Relaxed structures from a DFT study of the reaction O-H* + HfCp2Cl2 → O-Hf(C5H5)2Cl* + HCl (first ligand exchange) on hydroxylated monoclinic HfO2(-111), with 2.3 terminal OH and 2.3 bridging OH per nm²

They can include metastable forms and reference structures, such as a clean host or a free molecule. Learned potentials proposed many of the starting structures, and made any amorphous part.

A slab (C10ClH21Hf37O78), relaxed in r2SCAN+rVV10 with the first 45 atoms held:
147
Lattice="11.8704 0 0 -4.9449 11.0328 0 0 0 30" pbc="T T F"
H 5.751 0.775 6.004
H 0.148 4.439 6
H 6.411 8.122 6.001
O 6.536 0.742 6.556
O 0.933 4.409 6.553
O 7.196 8.091 6.554
H 7.313 2.317 6.789
H 1.708 5.995 6.787
H -3.897 9.674 6.787
O 7.827 3.063 7.194
O 2.221 6.74 7.193
O -3.384 10.418 7.194
O 10.59 0.437 7.717
O 4.985 4.115 7.717
O -0.62 7.793 7.717
O 4.18 0.523 7.891
O -1.425 4.201 7.891
O 4.84 7.878 7.891
O 1.743 1.992 8.309
Hf 9.5 2.307 8.263
O 8.008 5.67 8.308
Hf 3.895 5.984 8.263
O 2.403 9.348 8.307
Hf -1.71 9.662 8.263
Hf 6.26 0.164 8.485
O 8.253 0.694 8.528
Hf 3.756 2.563 8.468
Hf 0.655 3.841 8.484
O 2.648 4.372 8.528
Hf -1.849 6.241 8.467
Hf 6.92 7.519 8.484
O -2.957 8.05 8.527
Hf 4.416 9.918 8.467
Hf 0.508 0.409 8.787
Hf 6.774 4.087 8.787
Hf 1.168 7.764 8.787
O 5.817 2.115 9.188
O 0.213 5.793 9.187
O 6.478 9.47 9.187
O -0.555 2.245 9.378
O 5.71 5.923 9.378
O 0.105 9.6 9.378
O 8.502 3.201 9.729
O 2.897 6.879 9.728
O -2.708 10.556 9.728
O 3.699 2.769 10.434
O -1.909 6.443 10.432
O 4.36 10.12 10.435
O 6.612 0.148 10.79
O 1.01 3.824 10.786
O 7.274 7.503 10.788
O 0.207 0.297 10.938
O 6.469 3.975 10.937
O 0.865 7.66 10.941
Hf 5.491 1.976 11.296
Hf -0.11 5.652 11.288
Hf 6.152 9.333 11.295
Hf -0.267 2.274 11.541
Hf 5.996 5.952 11.544
O 4.223 0.412 11.614
O -1.378 4.087 11.616
O 4.887 7.769 11.621
Hf 0.391 9.639 11.581
O 9.627 1.678 11.673
Hf 8.512 3.486 11.749
O 4.02 5.364 11.678
O -1.584 9.032 11.689
Hf 2.901 7.179 11.751
Hf -2.69 10.845 11.753
Hf 8.357 0.119 11.987
Hf 2.756 3.804 11.986
Hf -2.853 7.469 11.983
O 1.776 1.79 12.35
O 8.039 5.46 12.35
O 2.431 9.156 12.357
O 7.233 1.948 12.508
O 1.628 5.639 12.498
O -3.969 9.307 12.511
O 4.552 3.005 12.844
O -1.061 6.669 12.832
O 5.216 10.363 12.842
O -0.276 2.529 13.573
O 5.996 6.207 13.574
O 0.388 9.919 13.613
O 8.811 3.511 13.921
O 3.199 7.213 13.922
O -2.394 10.882 13.946
O 2.407 3.676 14.074
O -3.202 7.314 14.082
O 3.102 11.018 14.088
Hf 1.487 1.676 14.486
Hf 7.741 5.343 14.496
Hf 2.124 9.045 14.513
O 6.263 8.737 14.733
O 5.604 1.384 14.804
Hf 7.589 1.914 14.83
Hf 4.501 3.226 14.804
O -0.003 5.055 14.769
Hf 2.002 5.611 14.821
Hf -1.108 6.881 14.782
Hf -3.601 9.275 14.792
Hf 5.165 10.559 14.802
O 0.251 0.09 15.006
Hf -1.258 3.455 15.025
O 6.524 3.768 15.014
Hf 5.001 7.144 15.022
O 0.902 7.442 14.997
Hf -0.613 10.833 15.151
O -1.522 8.866 15.304
O 9.688 1.563 15.424
O 4.078 5.238 15.354
O 3.259 1.723 15.512
O -2.346 5.326 15.573
O 3.939 9.019 15.58
O 0.436 2.7 16.114
O 6.69 6.389 16.112
O 1.135 10.035 16.109
H 0.989 3.406 16.509
H 7.207 7.136 16.48
H 1.633 10.771 16.546
O 7.357 1.331 16.763
O 1.822 5.204 16.793
O -3.813 8.811 16.751
H 8.17 1.29 17.274
H 1.048 5.49 17.284
H -0.013 0.738 17.468
H -2.551 6.369 17.518
Cl -1.449 10.905 17.79
H -0.423 7.997 17.904
H 5.535 9.52 18.059
C 0.036 0.17 18.386
C -2.329 6.946 18.405
Hf -3.226 9.304 18.504
C -1.213 7.778 18.611
C 6.244 10.028 18.699
C 0.875 0.468 19.488
H 1.56 1.3 19.544
C 8.703 7.043 19.542
H 7.772 6.514 19.684
C -1.334 8.359 19.905
C 6.659 9.582 19.978
H -0.639 9.059 20.346
C -2.524 7.889 20.485
H 6.286 8.714 20.498
C -4.257 10.512 20.472
H -3.757 10.465 21.427
H -2.901 8.145 21.462

A slab (C10ClH21Hf37O78), relaxed in r2SCAN+rVV10 with the first 45 atoms held:
147
Lattice="11.8704 0 0 -4.9449 11.0328 0 0 0 30" pbc="T T F"
H 5.751 0.775 6.004
H 0.148 4.439 6
H 6.411 8.122 6.001
O 6.536 0.742 6.556
O 0.933 4.409 6.553
O 7.196 8.091 6.554
H 7.313 2.317 6.789
H 1.708 5.995 6.787
H -3.897 9.674 6.787
O 7.827 3.063 7.194
O 2.221 6.74 7.193
O -3.384 10.418 7.194
O 10.59 0.437 7.717
O 4.985 4.115 7.717
O -0.62 7.793 7.717
O 4.18 0.523 7.891
O -1.425 4.201 7.891
O 4.84 7.878 7.891
O 1.743 1.992 8.309
Hf 9.5 2.307 8.263
O 8.008 5.67 8.308
Hf 3.895 5.984 8.263
O 2.403 9.348 8.307
Hf -1.71 9.662 8.263
Hf 6.26 0.164 8.485
O 8.253 0.694 8.528
Hf 3.756 2.563 8.468
Hf 0.655 3.841 8.484
O 2.648 4.372 8.528
Hf -1.849 6.241 8.467
Hf 6.92 7.519 8.484
O -2.957 8.05 8.527
Hf 4.416 9.918 8.467
Hf 0.508 0.409 8.787
Hf 6.774 4.087 8.787
Hf 1.168 7.764 8.787
O 5.817 2.116 9.188
O 0.213 5.793 9.187
O 6.478 9.47 9.187
O -0.556 2.245 9.378
O 5.71 5.923 9.378
O 0.104 9.6 9.378
O 8.502 3.201 9.728
O 2.897 6.879 9.728
O -2.708 10.556 9.728
O 3.698 2.763 10.433
O -1.909 6.445 10.433
O 4.359 10.117 10.435
O 6.612 0.146 10.79
O 1.008 3.825 10.784
O 7.274 7.503 10.79
O 0.206 0.297 10.939
O 6.47 3.975 10.936
O 0.864 7.66 10.941
Hf 5.493 1.975 11.295
Hf -0.114 5.654 11.29
Hf 6.153 9.332 11.295
Hf -0.268 2.274 11.541
Hf 5.997 5.951 11.544
O 4.224 0.412 11.618
O -1.381 4.088 11.615
O 4.889 7.768 11.627
Hf 0.389 9.638 11.582
O 9.625 1.678 11.672
Hf 8.512 3.486 11.75
O 4.02 5.363 11.67
Hf 2.902 7.179 11.748
O -1.585 9.034 11.689
Hf -2.691 10.848 11.755
Hf 8.357 0.118 11.987
Hf 2.757 3.803 11.976
Hf -2.851 7.47 11.988
O 1.774 1.791 12.35
O 8.037 5.462 12.353
O 2.43 9.153 12.359
O 7.233 1.947 12.508
O 1.629 5.638 12.494
O -3.968 9.308 12.512
O 4.559 3.01 12.84
O -1.062 6.675 12.838
O 5.214 10.363 12.84
O -0.28 2.531 13.571
O 5.982 6.185 13.579
O 0.385 9.915 13.615
O 8.803 3.511 13.923
O 3.2 7.2 13.918
O -2.396 10.887 13.951
O 2.423 3.681 14.057
O -3.206 7.313 14.086
O 3.098 11.015 14.087
Hf 1.479 1.685 14.493
Hf 7.741 5.342 14.498
Hf 2.12 9.041 14.512
O -0.005 5.053 14.741
O 6.26 8.735 14.729
O 5.596 1.389 14.798
Hf 7.587 1.914 14.828
Hf 4.501 3.228 14.798
Hf 1.983 5.603 14.802
Hf -1.109 6.879 14.794
Hf -3.603 9.277 14.793
Hf 5.161 10.559 14.799
O 0.246 0.091 15
Hf -1.257 3.455 15.032
O 6.518 3.769 15.023
Hf 4.999 7.144 15.019
O 0.906 7.437 15.007
Hf -0.616 10.833 15.151
O -1.525 8.867 15.305
O 9.68 1.559 15.418
O 4.058 5.254 15.42
O 3.257 1.734 15.517
O -2.345 5.325 15.575
O 3.935 9.014 15.579
O 0.423 2.703 16.102
O 6.688 6.393 16.114
O 1.136 10.039 16.104
H 0.94 3.459 16.492
H 7.204 7.141 16.478
H 1.633 10.775 16.542
O 1.702 4.997 16.732
O 7.35 1.336 16.763
O -3.824 8.826 16.751
H 8.163 1.296 17.274
H 2.508 4.941 17.253
H -0.037 0.748 17.422
H -2.631 6.355 17.57
Cl -1.437 10.892 17.793
H -0.468 7.921 17.947
H 5.51 9.545 18.074
C 0.018 0.199 18.351
C -2.409 6.944 18.447
Hf -3.249 9.326 18.508
C -1.276 7.753 18.646
C 6.225 10.066 18.697
C 0.864 0.522 19.439
H 1.55 1.354 19.47
C 8.618 7.082 19.577
H 7.674 6.578 19.723
C -1.389 8.359 19.929
C 6.644 9.654 19.985
H -0.68 9.048 20.362
C -4.264 10.591 20.449
C -2.593 7.928 20.51
H 6.271 8.8 20.53
H -3.758 10.565 21.401
H -2.969 8.21 21.48

A slab (C10ClH21Hf37O78), relaxed in r2SCAN+rVV10 with the first 45 atoms held:
147
Lattice="11.8704 0 0 -4.9449 11.0328 0 0 0 30" pbc="T T F"
H 5.751 0.775 6.004
H 0.148 4.439 6
H 6.411 8.122 6.001
O 6.536 0.742 6.556
O 0.933 4.409 6.553
O 7.196 8.091 6.554
H 7.313 2.317 6.789
H 1.708 5.995 6.787
H -3.897 9.674 6.787
O 7.827 3.063 7.194
O 2.221 6.74 7.193
O -3.384 10.418 7.194
O 10.59 0.437 7.717
O 4.985 4.115 7.717
O -0.62 7.793 7.717
O 4.18 0.523 7.891
O -1.425 4.201 7.891
O 4.84 7.878 7.891
O 1.743 1.992 8.309
Hf 9.5 2.307 8.263
O 8.008 5.67 8.308
Hf 3.895 5.984 8.263
O 2.403 9.348 8.307
Hf -1.71 9.662 8.263
Hf 6.26 0.164 8.485
O 8.253 0.694 8.528
Hf 3.756 2.563 8.468
Hf 0.655 3.841 8.484
O 2.648 4.372 8.528
Hf -1.849 6.241 8.467
Hf 6.92 7.519 8.484
O -2.957 8.05 8.527
Hf 4.416 9.918 8.467
Hf 0.508 0.409 8.787
Hf 6.774 4.087 8.787
Hf 1.168 7.764 8.787
O 5.817 2.116 9.188
O 0.213 5.793 9.187
O 6.478 9.47 9.187
O -0.556 2.245 9.378
O 5.71 5.923 9.378
O 0.104 9.6 9.378
O 8.502 3.201 9.728
O 2.897 6.879 9.728
O -2.708 10.556 9.728
O 3.701 2.766 10.433
O -1.907 6.457 10.435
O 4.361 10.123 10.433
O 6.613 0.145 10.792
O 1.009 3.828 10.783
O 7.277 7.501 10.788
O 0.205 0.298 10.941
O 6.474 3.977 10.937
O 0.864 7.661 10.943
Hf 5.493 1.972 11.294
Hf -0.117 5.658 11.291
Hf 6.157 9.33 11.292
Hf -0.266 2.277 11.539
Hf 5.998 5.955 11.539
O 4.223 0.413 11.614
O -1.385 4.09 11.6
O 4.887 7.766 11.612
Hf 0.389 9.639 11.585
O 9.629 1.675 11.685
Hf 8.513 3.485 11.746
O 4.023 5.363 11.674
Hf 2.903 7.177 11.747
O -1.583 9.034 11.694
Hf -2.693 10.844 11.759
Hf 8.358 0.114 11.986
Hf 2.758 3.805 11.974
Hf -2.853 7.476 11.998
O 1.777 1.793 12.347
O 8.044 5.465 12.35
O 2.432 9.15 12.358
O 7.233 1.948 12.508
O 1.628 5.639 12.495
O -3.97 9.305 12.505
O 4.564 3.01 12.84
O -1.068 6.671 12.847
O 5.202 10.329 12.845
O -0.271 2.57 13.56
O 6.006 6.221 13.571
O 0.388 9.92 13.617
O 8.799 3.518 13.92
O 3.214 7.188 13.918
O -2.383 10.885 13.956
O 2.434 3.687 14.057
O -3.208 7.319 14.115
O 3.101 11.021 14.086
Hf 1.479 1.692 14.481
Hf 7.761 5.347 14.48
Hf 2.125 9.04 14.508
O 5.599 1.393 14.803
Hf 7.593 1.915 14.828
Hf 4.501 3.219 14.796
O 0.003 5.059 14.755
Hf 1.989 5.602 14.808
Hf -1.104 6.88 14.805
O 6.287 8.726 14.8
Hf -3.592 9.301 14.83
Hf 5.164 10.56 14.799
O 0.224 0.122 14.904
Hf -1.253 3.462 15.034
O 6.524 3.773 15.047
Hf 5.003 7.156 15.014
O 0.916 7.437 15.003
Hf -0.608 10.834 15.167
O -1.507 8.862 15.323
O 9.683 1.562 15.413
O 4.068 5.249 15.443
O 3.253 1.731 15.518
O -2.342 5.317 15.577
O 3.935 9.013 15.568
O 0.426 2.706 16.095
O 6.621 6.29 16.142
O 1.163 10.038 16.093
H 0.944 3.459 16.49
H 1.651 10.768 16.546
O 1.707 4.993 16.738
H 6.326 5.53 16.657
O 7.357 1.355 16.768
O -3.745 9.276 16.799
H 8.169 1.314 17.279
H 2.515 4.938 17.256
H -0.128 0.843 17.442
H -2.967 6.655 17.543
H -0.584 7.905 17.821
Cl -1.164 10.998 17.869
C 0.072 0.432 18.421
C -2.603 7.165 18.423
C -1.363 7.813 18.566
Hf -3.134 9.615 18.564
H 5.598 9.736 18.582
C 6.381 10.341 19.019
H 1.729 1.73 19.116
C 1.064 0.902 19.306
C 8.523 7.379 19.61
H 7.529 7.007 19.807
C -1.317 8.394 19.864
H -0.499 8.976 20.261
C 6.986 10.127 20.281
C 1.064 0.077 20.458
C -2.527 8.109 20.514
H 6.723 9.352 20.985
H 1.714 0.177 21.314
H -2.802 8.421 21.509
